Relaxed crystal structures

AgAlTeS (Cc), relaxed in r2SCAN:
{"group": "Cc", "cell": {"a": 8.55, "b": 8.577, "c": 6.87, "beta": 125.68}, "sites": [["Ag", "4a", 0, 0.1469, 0], ["Al", "4a", 0.0387, 0.3922, 0.4973], ["Te", "4a", 0.164, 0.1357, 0.7471], ["S", "4a", 0.1328, 0.3993, 0.2485]]}

GaAl4Sb5 (R3m), relaxed in r2SCAN:
{"group": "R3m", "cell": {"a": 4.361, "c": 53.371}, "sites": [["Ga", "3a", 0, 0, 0], ["Al", "3a", 0, 0, 0.2001], ["Al", "3a", 0, 0, 0.3999], ["Al", "3a", 0, 0, 0.6003], ["Al", "3a", 0, 0, 0.8], ["Sb", "3a", 0, 0, 0.15], ["Sb", "3a", 0, 0, 0.3499], ["Sb", "3a", 0, 0, 0.5501], ["Sb", "3a", 0, 0, 0.7499], ["Sb", "3a", 0, 0, 0.9502]]}
